Relaxed surfaces of Hf3C2N (P-3m1)

Miller indices refer to the conventional cell with roughly a = 3.3 Å, c = 8.0 Å. A slab's termination, or an adsorbate's site, needn't be the most stable one. Unless it was free, the lattice is the bulk crystal's, which may come from another functional.

A (10-12) slab (10 C, 15 Hf and 5 N atoms), relaxed in r2SCAN:
30
Lattice="3.2576 0 0 0 9.7728 0 0 0 24.2626" pbc="T T F"
C 1.629 4.866 7.494
N 1.629 1.609 7.577
Hf 0 3.279 7.624
Hf 0 6.508 7.613
C 1.629 8.195 7.554
Hf 0 9.757 7.668
N 0 0.004 9.781
C 0 3.23 9.783
C 0 6.542 9.822
Hf 1.629 1.675 9.881
Hf 1.629 4.888 9.867
Hf 1.629 8.095 9.866
Hf 0 0.032 12.14
C 1.629 1.597 12.119
Hf 0 3.258 12.131
C 1.629 4.919 12.143
Hf 0 6.484 12.123
N 1.629 8.144 12.131
Hf 1.629 1.628 14.396
Hf 1.629 4.841 14.382
Hf 1.629 8.193 14.396
C 0 9.747 14.441
C 0 3.286 14.48
N 0 6.512 14.481
Hf 0 0.008 16.65
Hf 0 3.237 16.639
Hf 0 6.531 16.595
N 1.629 4.906 16.686
C 1.629 8.093 16.709
C 1.629 1.649 16.769

A (10-13) slab (24 C, 36 Hf and 12 N atoms), relaxed in r2SCAN:
72
Lattice="6.5151 0 0 1.6288 11.6319 0 0 0 26.6118" pbc="T T F"
N 6.519 3.087 7.627
Hf 1.539 4.441 7.901
Hf 4.978 4.438 7.908
C 3.26 5.973 8.082
C 6.516 5.97 8.169
Hf 1.638 7.548 8.579
Hf 4.88 7.55 8.574
C 6.517 9.173 8.835
C 3.258 9.168 8.857
Hf 1.63 10.664 9.259
Hf 4.887 10.667 9.27
N 1.649 0.623 9.485
N 4.868 0.622 9.5
Hf 6.516 2.26 9.56
Hf 3.258 2.198 9.809
C 1.634 3.843 10.015
C 4.883 3.842 10.012
Hf 3.257 5.44 10.409
Hf 6.517 5.474 10.457
C 1.631 7.101 10.738
C 4.885 7.098 10.741
Hf 3.258 8.611 11.092
Hf 6.517 8.623 11.098
N 1.626 10.273 11.343
N 4.89 10.26 11.348
Hf 1.606 0.275 11.76
Hf 4.912 0.281 11.759
C 3.257 1.803 11.95
C 6.516 1.8 11.978
Hf 1.614 3.407 12.303
Hf 4.9 3.407 12.313
C 3.261 5.033 12.661
C 6.512 5.029 12.673
Hf 1.631 6.573 12.96
Hf 4.885 6.574 12.964
N 3.26 8.21 13.309
N 6.512 8.212 13.303
Hf 4.887 9.848 13.648
Hf 1.627 9.849 13.652
C 3.261 11.393 13.938
C 6.512 11.389 13.951
Hf 3.244 1.383 14.299
Hf 6.53 1.383 14.309
C 1.628 2.99 14.634
C 4.887 2.987 14.662
Hf 3.232 4.509 14.853
Hf 6.538 4.515 14.852
N 1.631 6.149 15.269
N 4.882 6.162 15.263
Hf 3.256 7.799 15.514
Hf 6.515 7.811 15.52
C 1.626 9.321 15.873
C 4.888 9.324 15.871
Hf 3.256 10.948 16.155
Hf 6.515 10.982 16.203
C 3.261 0.948 16.6
C 6.51 0.947 16.597
Hf 4.886 2.592 16.803
Hf 1.628 2.53 17.052
N 3.275 4.168 17.112
N 6.495 4.168 17.127
Hf 4.885 5.755 17.342
Hf 1.628 5.758 17.353
C 3.256 7.249 17.776
C 6.515 7.254 17.754
Hf 1.62 8.874 18.033
Hf 4.893 8.872 18.038
C 3.257 10.452 18.443
C 6.513 10.449 18.53
Hf 0.09 0.349 18.71
Hf 3.165 0.352 18.704
N 1.625 1.703 18.985
